Relaxed structures: amorphous Co49Ni35B16

A learned potential made each cell by melting and quenching, and DFT then relaxed it at 0 K.

A cell of the glass, with its volume free (B16Co48Ni34), relaxed in r2SCAN:
98
Lattice="9.9334 0 0 0 9.9334 0 0 0 9.9334" pbc="T T T"
Ni 9.785 7.831 0.08
Co 2.457 7.206 0.218
Ni 4.325 2.096 0.478
Co 0.029 3.536 0.468
Co 2.463 3.474 0.478
B 3.742 5.601 0.475
Co 4.157 9.44 0.656
Ni 6.306 0.834 0.809
Co 8.167 4.795 0.945
Ni 6.319 3.323 1.016
Ni 9.815 0.691 1.118
Co 2.341 1.004 1.072
Co 5.921 5.702 1.111
Ni 0.59 5.788 1.158
Co 6.522 8.328 1.159
B 4.34 4.057 1.378
B 8.87 8.847 1.526
Co 8.354 2.448 1.917
Co 8.305 6.832 1.882
Ni 1.082 8.634 1.968
B 4.445 1.046 2.137
Ni 2.705 5.101 2.118
Co 4.029 7.411 2.098
B 2.012 6.894 2.165
Ni 0.985 2.571 2.415
Co 7.719 0.205 2.626
B 1.242 0.586 2.756
Co 3.472 2.747 2.781
Co 5.534 9.483 2.911
Co 6.101 2.075 2.964
Ni 9.485 4.476 2.96
Co 7.108 4.64 3.042
Ni 6.161 6.988 3.09
Co 3.11 9.761 3.109
Ni 4.818 4.774 3.171
Co 0.711 6.472 3.637
B 2.474 7.867 3.579
Co 8.811 8.304 3.588
Co 9.502 0.971 3.833
Ni 1.691 4.168 4.091
Ni 8.096 2.883 4.256
Co 3.232 6.118 4.272
B 0.191 2.911 4.382
Co 8.075 6.214 4.39
Ni 4.433 8.167 4.426
Ni 1.017 9.027 4.37
Co 4.475 1.267 4.46
Ni 1.862 1.631 4.548
Ni 5.926 3.474 4.844
Ni 6.715 8.441 4.888
Co 6.917 0.952 4.97
Co 5.796 5.922 5.184
B 1.782 7.356 5.231
Co 3.658 3.705 5.31
Ni 9.437 4.465 5.465
Co 3.003 9.716 5.646
B 0.654 0.42 5.791
Co 8.845 9.358 5.835
Ni 9.812 6.914 5.902
B 3.222 1.886 6.114
Ni 9.322 1.9 6.089
B 7.804 7.397 6.131
Ni 1.91 5.525 6.209
B 3.953 5.533 6.187
Ni 1.434 3.245 6.414
Ni 3.404 7.428 6.366
Co 5.147 9.533 6.507
Co 5.226 1.988 6.599
Co 7.348 3.103 6.715
Co 1.23 8.694 6.863
Ni 7.852 5.617 6.982
B 7.051 8.793 6.952
Co 5.416 4.485 7.079
B 0.118 5.296 7.141
Ni 1.828 1.073 7.224
Co 5.778 7.197 7.195
Ni 7.364 0.749 7.381
Co 8.821 7.985 7.843
Co 3.406 3.128 7.86
Co 9.361 3.479 7.927
Ni 9.634 0.365 8.034
Ni 3.551 5.87 8.195
Co 1.222 6.868 8.216
Co 3.47 8.529 8.291
Ni 3.87 0.856 8.43
Co 1.504 4.486 8.6
B 5.876 5.77 8.594
Co 6.004 2.167 8.741
Co 5.864 9.245 8.781
Co 7.2 4.242 8.87
Co 9.299 5.663 8.986
Ni 1.127 1.947 9.186
Ni 7.305 6.934 9.33
Co 1.6 9.422 9.297
Co 4.78 4.239 9.379
Co 8.284 2.01 9.459
Co 4.861 7.267 9.663
Ni 8.09 9.499 9.684

A cell of the glass, with its volume free (B16Co50Ni36), relaxed in r2SCAN:
102
Lattice="10.0631 0 0 0 10.0631 0 0 0 10.0631" pbc="T T T"
Co 9.816 5.537 0.025
Ni 5.554 0.949 0.357
Co 5.795 4.899 0.533
Co 8.92 2.266 0.562
Co 2.501 4.458 0.573
Co 9.752 0.01 0.662
Co 9.85 7.761 0.702
Co 2.125 9.377 0.8
Co 1.364 1.856 0.859
Co 4.421 3.076 0.88
Co 3.224 6.762 0.982
Ni 8.077 4.402 1.1
Co 7.612 6.712 1.056
Co 4.522 8.831 1.23
Ni 6.971 8.968 1.23
B 1.196 6.133 1.253
Ni 3.525 1.008 1.674
Ni 0.439 3.961 1.868
Co 6.511 2.787 1.963
Co 7.914 0.89 2.149
Co 5.408 6.835 2.093
B 9.904 2.004 2.323
Ni 9.5 6.106 2.448
Co 4.278 4.77 2.467
Co 1.44 7.819 2.543
Ni 2.555 2.994 2.558
Co 5.653 0.381 2.705
Ni 1.23 0.557 2.742
Co 9.351 8.938 2.778
Co 2.104 5.467 2.925
Ni 6.674 5.079 2.968
B 3.503 7.292 2.997
Co 7.518 7.447 3.189
Co 3.195 9.312 3.2
Co 8.564 3.4 3.26
Ni 4.655 2.47 3.427
Ni 5.244 8.337 3.908
Co 9.274 1.041 4.039
Co 0.833 2.772 4.059
B 8.253 5.636 4.129
Co 7.307 9.522 4.149
Co 6.925 1.909 4.254
B 5.173 4.368 4.322
Co 0.119 4.976 4.439
Ni 4.169 6.233 4.527
Ni 9.556 7.336 4.606
Co 1.106 9.248 4.64
Ni 2.626 1.19 4.689
Ni 3.249 3.937 4.711
Ni 1.85 6.865 4.765
Co 4.932 0.512 4.908
Co 6.964 4.155 5.109
Ni 6.499 6.586 5.098
B 9.241 9.426 5.161
Ni 3.401 8.76 5.492
Co 8.989 3.08 5.685
Ni 5.082 2.666 5.893
Ni 7.916 0.668 6.134
Co 0.368 1.313 6.108
Co 1.331 3.859 6.079
Ni 8.49 5.733 6.144
B 7.069 2.446 6.314
B 0.57 5.991 6.252
Ni 8.109 8.246 6.296
B 0.143 8.406 6.336
Co 5.857 8.981 6.289
Co 5.138 5.08 6.524
Co 2.786 5.568 6.61
B 3.568 3.685 6.709
Ni 1.781 9.77 6.911
Ni 2.67 1.955 6.983
Co 4.353 7.338 7.062
Co 1.803 7.489 7.079
Co 4.095 0.081 7.429
Ni 7.182 4.013 7.494
Ni 6.586 6.912 7.483
B 0.661 2.78 7.552
Ni 6.201 1.335 7.743
Ni 9.805 4.624 7.704
B 7.33 9.562 7.704
Ni 9.639 7.051 7.849
Co 9.363 9.722 7.791
Ni 8.768 2.195 8.017
Co 2.345 3.935 8.334
Ni 4.797 3.427 8.377
B 5.869 5.229 8.487
Co 0.869 1.144 8.727
Co 3.907 5.685 8.82
Co 5.736 9.17 8.842
B 2.501 10.02 8.77
Ni 7.76 5.7 9.02
Co 3.372 8.11 9.034
Ni 0.962 8.679 8.967
Co 1.642 6.272 9.103
B 8.565 3.877 9.193
Ni 7.985 8.181 9.178
Ni 3.263 1.765 9.352
Co 7.734 0.518 9.531
Co 0.523 3.404 9.542
Co 6.801 2.87 9.65
B 3.998 9.994 9.675
Ni 5.605 7.086 9.757

A cell of the glass, with its volume free (B16Co48Ni34), relaxed in r2SCAN:
98
Lattice="9.9341 0 0 0 9.9341 0 0 0 9.9341" pbc="T T T"
Ni 2.262 2.755 0.009
B 5.163 5.112 0.191
Co 0.995 8.734 0.17
Ni 3.233 8.388 0.629
Co 6.53 3.408 0.843
Co 0.845 1.007 0.922
Co 0.055 3.229 0.947
Co 8.829 5.241 0.939
Co 1.556 5.102 1.031
Co 5.553 7.678 1.11
Co 8.285 1.558 1.223
Co 3.676 6.087 1.288
Co 7.866 7.514 1.322
Co 6.775 9.677 1.252
Co 3.287 0.983 1.393
Co 4.327 3.743 1.788
Ni 0.296 7.06 1.801
B 4.653 9.428 1.793
Ni 6.247 5.472 1.943
Co 9.329 9.388 1.944
Co 5.543 1.483 2.237
Ni 2.05 2.88 2.391
Co 8.138 3.637 2.462
Ni 1.829 8.883 2.472
B 2.729 4.693 2.674
B 1.761 0.923 2.805
Co 3.997 7.706 3.031
Co 9.784 2.072 3.064
Co 0.357 4.574 3.054
B 6.595 7.105 3.081
Ni 8.442 6.025 3.182
Ni 2.087 6.43 3.23
Co 7.706 0.786 3.396
Co 5.911 8.996 3.368
Co 3.729 0.255 3.566
Ni 6.176 3.384 3.607
Co 4.432 5.175 3.729
Ni 8.132 8.364 3.695
B 6.661 5.429 3.953
Co 0.289 9.876 4.006
Ni 3.948 2.665 4.062
Ni 0.314 7.459 4.275
Ni 1.717 1.79 4.595
Co 2.131 4.309 4.584
B 0.321 3.249 4.797
Co 8.363 4.049 4.817
Co 2.515 8.636 4.812
Co 5.853 0.992 4.861
Ni 5.514 6.998 4.862
B 4.708 8.959 4.976
Ni 8.854 1.664 5.338
B 6.98 2.637 5.273
Ni 3.123 6.461 5.384
Co 7.903 6.579 5.387
B 4.01 4.228 5.493
Co 0.167 5.479 5.494
Co 6.219 4.686 5.745
Co 6.788 8.804 5.798
Co 9.126 9.036 5.783
Co 3.656 0.612 5.882
Ni 1.345 0.178 6.21
Ni 5.114 2.706 6.332
Co 2.745 2.888 6.387
Ni 1.203 7.489 6.657
Ni 0.19 3.146 6.861
Co 4.565 8.141 6.856
B 9.668 1.098 7.049
Ni 1.907 5.134 7.092
Ni 4.332 5.319 7.074
Co 7.458 2.561 7.213
Co 6.363 6.535 7.208
Co 5.574 0.347 7.295
Co 8.273 5.03 7.349
B 3.046 6.857 7.423
Co 7.888 0.158 7.484
Ni 8.489 7.535 7.468
B 0.13 6.111 7.612
Ni 0.198 9.205 8.014
Ni 3.627 1.49 8.092
B 5.549 2.219 8.142
B 1.927 3.365 8.097
Co 2.72 8.962 8.111
Ni 1.361 1.403 8.22
Ni 5.874 4.144 8.418
Ni 6.484 8.423 8.71
Co 0.46 4.575 8.933
Co 9.146 1.635 8.952
Ni 4.49 6.876 8.991
Co 1.907 6.736 9.11
Ni 3.374 4.657 9.185
Co 8.195 3.666 9.259
Co 6.812 1.286 9.358
Ni 9.472 6.951 9.418
Ni 6.934 6.043 9.516
B 2.573 0.463 9.575
Co 4.814 9.837 9.625
Ni 8.519 9.272 9.663
Ni 4.67 2.382 9.916

A cell of the glass, with its volume free (B16Co50Ni36), relaxed in r2SCAN:
102
Lattice="10.0823 0 0 0 10.0823 0 0 0 10.0823" pbc="T T T"
Co 7.512 5.138 0.113
Co 6.495 2.613 0.189
Co 2.932 4.146 0.307
Co 9.803 5.429 0.251
Ni 7.167 8.973 0.27
Ni 3.678 10.079 0.433
Ni 2.781 7.583 0.515
Co 5.267 4.76 0.604
Co 0.271 1.285 0.655
Ni 8.722 3.027 0.821
B 5.33 9.07 0.987
Co 9.474 9.184 1
Co 5.758 7.005 1.114
Co 2.41 1.93 1.361
Ni 5.688 0.832 1.576
B 6.865 3.9 1.603
Ni 8.236 6.963 1.668
Co 1.805 9.548 1.727
Ni 0.81 3.803 1.806
Co 8.068 0.657 1.98
Ni 0.567 7.341 1.976
Co 4.598 3.067 2.139
Ni 3.794 5.871 2.058
B 10.024 5.535 2.225
B 2.729 3.979 2.349
B 2.446 7.253 2.461
Co 4.086 8.44 2.474
Ni 8.416 4.583 2.643
Co 6.682 8.733 2.648
Co 9.531 2.336 2.956
Ni 6.018 5.068 2.951
Ni 3.73 0.923 3.143
Ni 6.913 2.61 3.106
Co 0.343 0.352 3.231
Ni 1.679 5.517 3.249
B 5.342 6.936 3.241
Co 8.961 8.633 3.388
Ni 1.981 2.652 3.758
Ni 1.65 8.445 3.821
Co 5.975 0.44 3.886
Co 3.812 4.365 3.995
Co 9.478 6.342 3.983
Ni 7.245 6.891 4.11
B 3.572 9.301 4.213
Co 3.392 6.812 4.345
Ni 8.282 0.841 4.437
B 5.609 3.676 4.387
B 8.352 2.828 4.486
Co 10.037 4.05 4.543
B 4.237 2.378 4.677
Ni 5.236 8.345 4.704
Ni 2.088 0.42 4.83
Ni 7.453 4.525 4.864
Co 5.372 5.92 5.256
Co 1.169 6.772 5.386
Ni 7.412 8.966 5.362
Co 0.263 1.718 5.513
Ni 2.073 4.444 5.502
Co 9.985 9.304 5.509
Co 4.416 0.518 5.646
Ni 6.337 2.155 5.583
B 8.975 7.465 5.583
Co 2.857 8.515 5.972
Ni 2.656 2.219 6.198
Ni 4.573 3.883 6.213
Ni 8.584 2.96 6.425
Co 9.279 5.354 6.426
Ni 7.359 6.861 6.645
Co 3.181 6.089 6.739
Co 8.207 0.615 6.859
B 1.166 5.544 6.94
B 6.018 0.513 7.047
Ni 4.949 7.689 7.007
B 8.577 8.548 6.968
Co 1.411 0.067 7.124
Ni 6.874 4.565 7.142
Co 0.694 3.555 7.211
B 5.099 5.623 7.285
Ni 0.138 7.399 7.407
Co 4.578 1.957 7.601
Ni 6.848 8.924 7.896
Co 3.73 9.875 7.915
Co 6.934 2.261 7.979
Co 2.928 3.951 7.959
Co 9.935 1.625 8.227
B 8.123 5.662 8.202
Co 2.507 7.88 8.185
Ni 8.742 3.825 8.623
Co 5.211 3.985 8.624
Ni 9.398 9.396 8.568
Ni 2.291 1.735 8.662
Co 6.222 6.46 8.782
Co 1.567 5.689 8.852
Co 3.898 6.036 9.108
Ni 5.752 0.484 9.19
Co 8.408 7.304 9.258
Co 4.79 8.269 9.317
Co 1.55 9.705 9.478
Co 0.828 3.396 9.576
Co 8.133 1.025 9.652
Co 0.548 7.611 9.752
Co 4.245 2.228 9.959
